Relaxed point defects in CuHg2AlSe4 (I-4)

Each is one defect in a periodic cell, named by the atoms that it adds and removes. Nearby atoms may have rearranged, and its site needn't be the most stable one. Unless it was free, the lattice is the bulk crystal's, which may come from another functional.

Al in place of one Se atom (Al7Cu6Hg12Se23, charge +4, atomic moments summing to 0.6 μB), loosely relaxed in r2SCAN:
48
Lattice="2.9572 -8.8716 -5.7693 2.9572 8.8716 -5.7693 8.8716 -2.9572 5.7693" pbc="T T T"
Se 7.359 -1.144 -10.075
Hg 6.063 -3.002 -8.605
Se 7.719 1.617 -7.263
Se 4.18 -1.591 -7.247
Se 10.1 -1.383 -7.166
Se 4.226 4.404 -7.204
Se 7.726 -4.503 -7.137
Hg 5.892 0.091 -6.422
Cu 8.969 -2.943 -5.823
Cu 14.714 -2.935 -5.77
Hg 5.963 -5.906 -5.714
Cu 3.009 -2.999 -5.742
Hg 5.629 5.758 -5.43
Se 4.409 1.61 -4.357
Se 7.438 -7.605 -4.335
Se 4.518 -4.165 -4.335
Se 10.332 -4.178 -4.319
Se 13.284 -1.69 -4.31
Se 10.356 1.787 -4.347
Se 7.419 4.202 -4.287
Se 7.296 -1.434 -4.225
Hg 9.466 -0.217 -3.062
Hg 2.979 -5.857 -3.005
Al 5.946 0.212 -2.951
Al 5.872 2.967 -2.951
Al 5.957 -8.814 -2.894
Hg 8.917 -5.943 -2.869
Al 11.863 -2.987 -2.884
Hg 2.428 0.055 -2.896
Al 5.958 -2.975 -2.849
Al 11.825 2.946 -2.813
Se 4.667 -1.33 -1.592
Se 7.177 -4.452 -1.456
Se 10.566 4.488 -1.479
Se 10.605 -7.354 -1.411
Se 10.612 -1.677 -1.299
Se 1.175 1.599 -1.304
Cu 11.773 -0.013 -0.095
Hg 8.918 -8.835 -0.019
Cu 5.918 -5.835 0.015
Hg 8.761 -3.091 0.109
Cu 5.692 -0.334 0.251
Hg 9.25 3.214 0.372
Se 10.342 -4.783 1.419
Se 7.46 -1.247 1.454
Se 10.436 1.189 1.481
Hg 5.851 -2.837 2.926
Al 8.856 0.053 2.92

Hg in place of one Cu atom (Al12Cu11Hg25Se48, charge +1), relaxed in r2SCAN:
96
Lattice="-8.8716 -8.8716 -5.7693 8.8716 -8.8716 -5.7693 5.9144 -5.9144 11.5386" pbc="T T T"
Hg 0.079 -14.704 -8.557
Se 1.723 -16.29 -7.188
Se -1.726 -13.292 -7.178
Se 4.177 -13.319 -7.221
Cu 2.949 -14.785 -5.758
Hg 0.006 -11.815 -5.755
Cu -2.94 -8.875 -5.762
Cu 2.937 -8.869 -5.766
Hg 5.824 -11.884 -5.681
Se -1.473 -16.02 -4.331
Se 4.437 -16.021 -4.34
Se 7.377 -13.565 -4.344
Se 1.468 -13.547 -4.333
Se -1.47 -10.106 -4.325
Se 4.422 -10.091 -4.324
Se -4.429 -7.65 -4.326
Se 1.465 -7.628 -4.338
Se -7.268 -10.283 -4.21
Se 7.26 -7.46 -4.21
Hg 2.929 -17.729 -2.914
Al 0.002 -14.788 -2.886
Al 5.899 -14.792 -2.887
Hg -2.948 -11.828 -2.884
Hg 2.939 -11.836 -2.871
Al -5.876 -8.869 -2.85
Al 0.001 -8.867 -2.888
Hg -2.935 -5.9 -2.881
Hg 2.967 -5.932 -2.904
Hg 8.788 -11.916 -2.795
Al 5.869 -8.876 -2.847
Se 4.69 -19.203 -1.459
Se 7.154 -16.254 -1.452
Se 1.223 -4.443 -1.452
Se 1.234 -16.261 -1.435
Se -1.224 -13.31 -1.439
Se 4.68 -13.306 -1.446
Se -4.65 -10.342 -1.414
Se 1.237 -10.335 -1.439
Se 7.137 -10.336 -1.421
Se -1.231 -7.389 -1.446
Se 4.651 -7.401 -1.403
Hg 2.893 -20.606 -0.114
Hg 3.025 -3.046 -0.107
Cu 5.916 -17.719 -0.014
Hg -2.95 -14.778 -0.037
Hg 2.968 -14.792 -0.027
Hg 8.852 -14.779 -0.009
Cu -5.91 -11.82 -0.002
Cu 0.009 -11.821 -0.012
Cu 5.898 -11.831 0.008
Hg 2.932 -8.874 0.022
Hg 8.858 -8.872 0.024
Hg -2.944 -8.844 -0.002
Cu -0.005 -5.919 -0.003
Cu 5.911 -5.919 0.01
Se 1.47 -18.966 1.447
Se 7.397 -18.956 1.424
Se 4.431 -16.504 1.429
Se 10.333 -16.516 1.406
Se -4.411 -13.056 1.418
Se 1.502 -13.058 1.403
Se 7.392 -13.064 1.431
Se -1.476 -10.573 1.405
Se 4.423 -10.589 1.436
Se 10.341 -10.601 1.43
Se 1.477 -7.134 1.44
Se 4.442 -4.682 1.45
Hg 0.093 -14.865 2.772
Hg 11.731 -14.695 2.771
Al -2.958 -11.785 2.843
Al 2.977 -17.751 2.876
Al 8.873 -17.727 2.886
Hg 5.911 -14.784 2.877
Al 2.962 -11.836 2.877
Al 8.852 -11.818 2.874
Hg -0.002 -8.866 2.87
Hg 5.905 -8.865 2.875
Al 2.952 -5.911 2.883
Se -1.542 -13.18 4.196
Se 1.746 -16.271 4.333
Se 7.632 -16.266 4.329
Se 4.187 -13.314 4.323
Se 10.08 -13.298 4.336
Se 1.732 -10.341 4.307
Se 7.629 -10.348 4.326
Se 4.195 -7.378 4.327
Se 1.728 -4.446 4.352
Hg 5.921 -11.844 5.732
Cu 2.963 -8.866 5.748
Cu 8.867 -8.871 5.762
Hg 0.098 -11.756 5.86
Se 4.445 -10.128 7.16
Se 7.368 -7.637 7.186
Al 5.917 -8.913 8.609
Se 4.5 -7.516 9.961
Hg 5.914 -5.912 11.526

One Cu vacancy (Al12Cu11Hg24Se48, charge -1), relaxed in r2SCAN:
95
Lattice="-8.8716 -8.8716 -5.7693 8.8716 -8.8716 -5.7693 5.9144 -5.9144 11.5386" pbc="T T T"
Hg -0.043 -14.863 -8.721
Se 1.746 -16.266 -7.213
Se -1.707 -13.312 -7.223
Se 4.218 -13.286 -7.195
Hg 5.992 -11.768 -5.863
Hg 0.02 -17.742 -5.799
Cu -2.954 -14.778 -5.769
Cu 2.976 -14.784 -5.773
Hg 0.006 -11.835 -5.792
Hg -5.965 -11.753 -5.7
Se -7.414 -10 -4.372
Se 7.439 -7.749 -4.367
Se -1.461 -16.022 -4.337
Se 4.462 -16.014 -4.325
Se 1.48 -13.552 -4.334
Se 7.393 -13.519 -4.322
Se -1.462 -10.108 -4.344
Se 4.474 -10.112 -4.337
Se -4.452 -7.637 -4.342
Se 1.489 -7.643 -4.341
Hg 8.929 -11.742 -2.954
Hg 2.987 -17.755 -2.871
Al 0.008 -14.788 -2.885
Al 5.939 -14.771 -2.884
Hg -2.948 -11.834 -2.893
Hg 2.982 -11.818 -2.91
Al -5.909 -8.905 -2.887
Al 0.008 -8.87 -2.892
Al 5.929 -8.84 -2.883
Hg -2.976 -5.926 -2.908
Hg 2.955 -5.891 -2.887
Se 4.688 -19.249 -1.434
Se 1.245 -16.264 -1.44
Se 7.155 -16.258 -1.424
Se -1.23 -13.32 -1.435
Se 4.687 -13.314 -1.429
Se -4.655 -10.353 -1.425
Se 1.244 -10.347 -1.442
Se 7.153 -10.342 -1.436
Se -1.22 -7.388 -1.444
Se 4.668 -7.39 -1.431
Se 1.252 -4.416 -1.437
Cu 5.931 -17.77 0.012
Hg 2.965 -14.786 0.006
Hg 8.895 -14.782 -0.007
Cu 0.016 -11.837 0.004
Cu 5.929 -11.823 0.005
Hg -2.941 -8.859 -0.007
Hg 2.956 -8.868 0.002
Cu 0.001 -5.888 0.005
Se 1.518 -18.999 1.415
Se 7.416 -19.012 1.447
Se 4.435 -16.52 1.436
Se 10.354 -16.5 1.447
Se -4.417 -13.063 1.441
Se 7.416 -13.064 1.439
Se -1.467 -10.579 1.427
Se 4.427 -10.595 1.441
Se 10.353 -10.588 1.436
Se 1.49 -7.141 1.438
Se 4.42 -4.663 1.423
Se 1.482 -13.084 1.452
Al 8.879 -17.759 2.875
Al 2.95 -17.747 2.888
Hg 11.921 -14.854 2.94
Hg 5.925 -14.794 2.876
Hg -0.086 -14.736 2.946
Al -2.917 -11.838 2.884
Al 2.953 -11.835 2.884
Al 8.904 -11.844 2.89
Hg 0.009 -8.864 2.89
Hg 5.928 -8.873 2.884
Al 2.966 -5.903 2.885
Se 1.699 -16.276 4.313
Se 7.653 -16.274 4.329
Se 4.197 -13.31 4.329
Se 10.153 -13.309 4.321
Se 1.714 -10.375 4.341
Se 7.652 -10.367 4.327
Se 4.199 -7.386 4.329
Se 1.718 -4.428 4.315
Se -1.826 -13.345 4.373
Hg -0.063 -11.892 5.68
Cu 2.941 -14.798 5.757
Cu 8.907 -14.788 5.76
Hg 11.906 -11.91 5.845
Hg 5.922 -11.837 5.764
Cu 2.95 -8.872 5.765
Cu 8.884 -8.883 5.775
Hg 5.923 -5.922 5.795
Cu 2.964 -2.968 5.775
Se 4.44 -10.121 7.19
Se 7.396 -7.653 7.206
Al 5.891 -8.874 8.651
Se 4.802 -7.364 10.135

Cu in place of one Hg atom (Al12Cu13Hg23Se48, charge -1), relaxed in r2SCAN:
96
Lattice="-8.8716 -8.8716 -5.7693 8.8716 -8.8716 -5.7693 5.9144 -5.9144 11.5386" pbc="T T T"
Hg 0.087 -14.87 -8.564
Se -1.707 -13.316 -7.213
Se 4.162 -13.329 -7.194
Se 1.605 -16.434 -7.066
Cu 2.905 -14.854 -5.791
Hg -0.003 -11.835 -5.779
Hg 5.892 -11.847 -5.768
Cu 8.867 -8.881 -5.754
Cu -2.887 -14.838 -5.742
Hg -5.904 -11.835 -5.731
Cu -2.977 -8.864 -5.742
Se -1.304 -16.139 -4.47
Se 4.429 -16.026 -4.316
Se 1.474 -13.555 -4.338
Se 7.391 -13.533 -4.305
Se -7.39 -10.122 -4.318
Se -1.47 -10.106 -4.327
Se 4.469 -10.098 -4.307
Se -4.477 -7.637 -4.298
Se 1.471 -7.633 -4.33
Se 7.393 -7.628 -4.318
Hg 2.877 -17.826 -2.979
Al -0.012 -14.837 -2.928
Al 5.908 -14.785 -2.884
Hg -2.972 -11.828 -2.877
Hg 2.96 -11.837 -2.899
Al -0.001 -8.868 -2.879
Hg -2.968 -5.91 -2.885
Hg 2.967 -5.917 -2.872
Hg 8.779 -11.748 -2.792
Al -5.968 -8.862 -2.835
Al 5.963 -8.886 -2.838
Se 4.659 -19.221 -1.461
Se -1.237 -13.346 -1.468
Se 1.25 -16.263 -1.446
Se 7.14 -16.267 -1.429
Se 4.713 -13.283 -1.429
Se -4.686 -10.352 -1.426
Se 1.234 -10.346 -1.434
Se -1.239 -7.396 -1.429
Se 4.686 -7.398 -1.425
Se 1.237 -4.425 -1.429
Se 7.265 -10.182 -1.296
Hg 2.971 -20.711 0.007
Cu 5.901 -17.766 0.007
Cu 0 -17.738 -0.007
Hg 2.972 -14.782 -0.042
Hg 8.877 -14.778 -0.02
Cu -0.007 -11.856 -0.016
Cu 5.972 -11.761 -0.016
Cu 11.765 -11.785 0.034
Hg -2.977 -8.864 0.008
Hg 2.965 -8.877 0.005
Cu 8.875 -8.875 -0.001
Cu -0.009 -5.903 0.018
Se 10.184 -10.478 1.3
Se 1.488 -18.975 1.437
Se 4.427 -16.504 1.441
Se 10.339 -16.515 1.433
Se 1.496 -13.069 1.431
Se 7.404 -13.061 1.429
Se -4.453 -13.046 1.428
Se -1.491 -10.608 1.426
Se 4.443 -10.585 1.449
Se 1.485 -7.15 1.441
Se 4.457 -4.713 1.431
Se 7.383 -18.998 1.458
Al 8.889 -11.78 2.841
Hg 5.993 -8.781 2.789
Al 2.966 -17.752 2.893
Al 8.868 -17.754 2.884
Hg 0.011 -14.788 2.883
Hg 5.925 -14.778 2.878
Hg 11.821 -14.781 2.882
Al -2.969 -11.832 2.884
Al 2.964 -11.825 2.88
Hg -0.014 -8.874 2.877
Al 2.959 -5.909 2.891
Se 1.724 -16.278 4.341
Se 7.653 -16.267 4.34
Se -1.729 -13.309 4.33
Se 4.182 -13.305 4.343
Se 10.107 -13.273 4.308
Se 1.714 -10.361 4.331
Se 7.632 -10.344 4.316
Se 4.208 -7.399 4.309
Se 1.716 -4.426 4.32
Hg 5.931 -11.818 5.743
Cu 8.899 -14.771 5.777
Hg -0.008 -11.83 5.773
Cu 2.963 -8.868 5.756
Hg 5.895 -5.901 5.765
Se 4.444 -10.111 7.204
Se 7.377 -7.63 7.204
Al 5.911 -8.871 8.656
Se 4.666 -7.406 10.105
